Relaxed structures: Pm-3m ScF3(110) on Pnma P2O5(100)

3 cells of ScF3(110) on 2 of P2O5(100), with [1-11] along [001]; the film is strained by +1.6% and −1.0% in the plane and −0.5% along its normal. The learned potential PET-MAD placed the film on the substrate, for up to three pairs of terminations. DFT then relaxed up to 6 Å on each side of the interface, with the rest of the substrate held and the rest of the film rigid, and the same atoms of each slab alone.

The interface (63 F, 80 O, 32 P and 21 Sc atoms), relaxed in r2SCAN+rVV10:
196
Lattice="0 7.0947 0 -9.7751 0 0 0 0 53.76" pbc="T T F"
O -6.124 6.561 7.222
O -1.236 6.561 7.222
P -6.109 5.934 8.515
P -1.222 5.934 8.515
O -9.769 4.971 8.797
O -7.324 4.96 8.814
O -4.882 4.971 8.797
O -2.437 4.96 8.814
O -6.11 2.228 8.922
O -1.222 2.228 8.922
P -8.553 4.912 9.805
P -3.665 4.912 9.805
O -6.108 6.874 9.799
O -1.22 6.874 9.799
P -6.11 1.339 10.058
P -1.223 1.339 10.058
O -8.558 3.374 10.156
O -3.67 3.374 10.156
O -8.556 5.878 10.879
O -3.668 5.878 10.879
O -9.767 1.429 11.048
O -7.342 1.428 11.047
O -4.88 1.429 11.048
O -2.454 1.428 11.047
P -8.555 2.371 11.366
P -3.667 2.371 11.366
O -6.11 4.155 11.716
O -1.222 4.155 11.716
O -8.554 2.894 12.723
O -3.667 2.894 12.723
P -6.109 4.648 13.085
P -1.221 4.648 13.085
O -7.324 5.58 13.433
O -4.895 5.58 13.433
O -2.437 5.58 13.433
O -0.007 5.58 13.433
O -6.109 1.127 13.516
O -1.222 1.127 13.516
O -6.109 3.616 14.264
O -1.222 3.616 14.264
P -8.553 5.626 14.413
P -3.666 5.626 14.413
P -6.109 2.079 14.597
P -1.222 2.079 14.597
O -8.553 0.069 14.746
O -3.666 0.069 14.746
O -8.553 4.675 15.494
O -3.666 4.675 15.494
O -9.768 2.033 15.577
O -7.338 2.033 15.577
O -4.88 2.033 15.577
O -2.451 2.033 15.577
P -8.553 1.107 15.918
P -3.666 1.107 15.918
O -6.109 6.475 16.246
O -1.222 6.475 16.246
O -8.553 0.62 17.287
O -3.666 0.62 17.287
P -6.109 5.988 17.615
P -1.222 5.988 17.615
O -6.109 2.42 18.039
O -1.222 2.42 18.039
O -7.324 5.062 17.956
O -4.895 5.062 17.956
O -2.437 5.062 17.956
O -0.007 5.062 17.956
O -6.109 7.026 18.787
O -1.222 7.026 18.787
P -8.553 5.016 18.936
P -3.666 5.016 18.936
P -6.109 1.468 19.12
P -1.222 1.468 19.12
O -8.553 3.479 19.269
O -3.666 3.479 19.269
O -8.553 5.967 20.017
O -3.666 5.967 20.017
O -9.768 1.515 20.1
O -7.338 1.515 20.1
O -4.88 1.515 20.1
O -2.451 1.515 20.1
P -8.553 2.445 20.447
P -3.665 2.443 20.445
O -6.166 4.234 20.79
O -1.202 4.233 20.831
O -8.548 2.93 21.819
O -3.668 2.926 21.817
P -6.141 4.68 22.176
P -1.208 4.685 22.216
O -4.897 5.573 22.513
O -6.156 1.096 22.598
O -1.109 1.12 22.591
O -7.34 5.598 22.609
O -2.439 5.593 22.58
O -0.008 5.623 22.605
O -6.1 3.603 23.31
O -1.183 3.612 23.357
P -3.695 5.549 23.543
P -8.566 5.595 23.617
P -6.168 2.08 23.655
P -1.215 2.074 23.671
O -3.748 7.079 23.939
O -8.524 0.026 24.031
O -2.542 2.023 24.494
O -7.414 2.106 24.613
O -3.699 4.561 24.586
O -4.987 1.981 24.699
O -8.586 4.597 24.654
O -0.092 1.998 24.784
P -3.706 1.126 24.991
P -8.579 1.166 25.099
F -0.758 6.653 25.982
F -6.143 5.386 26.068
O -3.644 0.768 26.399
O -8.381 0.898 26.518
F -2.167 3.307 26.7
F -4.956 3.258 27.574
Sc -6.442 4.633 27.773
F -8.269 5.513 27.801
Sc -0.033 6.87 27.781
Sc -3.135 2.287 27.927
F -1.501 1.098 28.188
F -7.316 3.267 29.031
F -0.917 5.598 29.033
F -5.629 5.763 29.142
F -8.849 0.867 29.231
F -4.132 1.005 29.176
F -2.754 3.478 29.441
F -9.768 3.373 30.528
Sc -8.12 2.196 30.566
Sc -1.611 4.596 30.631
Sc -4.849 6.965 30.624
F -6.484 1.038 30.659
F -3.185 5.852 30.68
F -8.926 1.038 32.017
F -4.039 1.038 32.017
F -7.297 3.403 32.017
F -2.409 3.403 32.017
F -5.668 5.768 32.017
F -0.78 5.768 32.017
F -1.595 1.038 33.435
Sc -3.224 2.221 33.435
F -4.853 3.403 33.435
Sc -6.482 4.585 33.435
F -8.112 5.768 33.435
Sc -9.741 6.95 33.435
F -8.926 1.038 34.854
F -4.039 1.038 34.854
F -7.297 3.403 34.854
F -2.409 3.403 34.854
F -5.668 5.768 34.854
F -0.78 5.768 34.854
F -6.482 1.038 36.273
Sc -8.112 2.221 36.273
F -9.741 3.403 36.273
Sc -1.595 4.585 36.273
F -3.224 5.768 36.273
Sc -4.853 6.95 36.273
F -8.926 1.038 37.692
F -4.039 1.038 37.692
F -7.297 3.403 37.692
F -2.409 3.403 37.692
F -5.668 5.768 37.692
F -0.78 5.768 37.692
F -1.595 1.038 39.111
Sc -3.224 2.221 39.111
F -4.853 3.403 39.111
Sc -6.482 4.585 39.111
F -8.112 5.768 39.111
Sc -9.741 6.95 39.111
F -8.926 1.038 40.529
F -4.039 1.038 40.529
F -7.297 3.403 40.529
F -2.409 3.403 40.529
F -5.668 5.768 40.529
F -0.78 5.768 40.529
F -6.482 1.035 41.895
Sc -8.11 2.22 41.934
F -9.74 3.4 41.895
Sc -1.593 4.585 41.934
F -3.224 5.765 41.895
Sc -4.851 6.95 41.934
F -4.114 0.955 43.43
F -8.847 1.136 43.441
F -7.372 3.32 43.43
F -2.33 3.501 43.441
F -0.856 5.685 43.43
F -5.588 5.866 43.441
F -1.591 1.049 44.519
F -4.85 3.414 44.519
F -8.108 5.779 44.519
Sc -3.227 2.225 44.677
Sc -6.485 4.59 44.677
Sc -9.743 6.955 44.677
F -3.246 2.21 46.502
F -6.505 4.575 46.502
F -9.763 6.94 46.502

The strained slab of Pm-3m ScF3(110) alone (63 F and 21 Sc atoms), relaxed in r2SCAN+rVV10:
84
Lattice="0 7.0947 0 -9.7751 0 0 0 0 33.6" pbc="T T F"
F -3.262 2.196 6.563
F -6.542 4.531 6.568
F -9.741 6.944 6.565
Sc -3.232 2.223 8.38
Sc -6.493 4.585 8.383
Sc -9.746 6.954 8.382
F -1.603 1.039 8.569
F -4.845 3.428 8.578
F -8.113 5.778 8.591
F -4.122 0.963 9.647
F -8.863 1.138 9.639
F -7.369 3.315 9.647
F -2.326 3.49 9.636
F -0.863 5.684 9.642
F -5.593 5.867 9.633
Sc -8.117 2.22 11.144
Sc -1.599 4.585 11.141
Sc -4.858 6.95 11.141
F -6.49 1.035 11.188
F -9.742 3.409 11.188
F -3.23 5.767 11.182
F -8.931 1.038 12.547
F -4.043 1.038 12.547
F -7.301 3.403 12.547
F -2.414 3.403 12.547
F -5.672 5.768 12.547
F -0.785 5.768 12.547
F -1.599 1.038 13.966
Sc -3.228 2.221 13.966
F -4.858 3.403 13.966
Sc -6.487 4.586 13.966
F -8.116 5.768 13.966
Sc -9.745 6.95 13.966
F -8.931 1.038 15.385
F -4.043 1.038 15.385
F -7.301 3.403 15.385
F -2.414 3.403 15.385
F -5.672 5.768 15.385
F -0.785 5.768 15.385
F -6.487 1.038 16.804
Sc -8.116 2.221 16.804
F -9.745 3.403 16.804
Sc -1.599 4.586 16.804
F -3.228 5.768 16.804
Sc -4.858 6.95 16.804
F -8.931 1.038 18.223
F -4.043 1.038 18.223
F -7.301 3.403 18.223
F -2.414 3.403 18.223
F -5.672 5.768 18.223
F -0.785 5.768 18.223
F -1.599 1.038 19.641
Sc -3.228 2.221 19.641
F -4.858 3.403 19.641
Sc -6.487 4.586 19.641
F -8.116 5.768 19.641
Sc -9.745 6.95 19.641
F -8.931 1.038 21.06
F -4.043 1.038 21.06
F -7.301 3.403 21.06
F -2.414 3.403 21.06
F -5.672 5.768 21.06
F -0.785 5.768 21.06
F -6.486 1.036 22.426
F -9.745 3.4 22.426
F -3.228 5.765 22.426
Sc -8.114 2.22 22.465
Sc -1.597 4.585 22.465
Sc -4.856 6.95 22.465
F -4.118 0.955 23.96
F -8.851 1.136 23.971
F -7.377 3.32 23.96
F -2.334 3.501 23.971
F -0.86 5.685 23.96
F -5.593 5.866 23.971
F -1.596 1.049 25.05
F -4.854 3.414 25.05
F -8.113 5.779 25.05
Sc -3.231 2.225 25.207
Sc -6.489 4.59 25.207
Sc -9.748 6.955 25.207
F -3.251 2.21 27.032
F -6.509 4.575 27.032
F -9.767 6.94 27.032
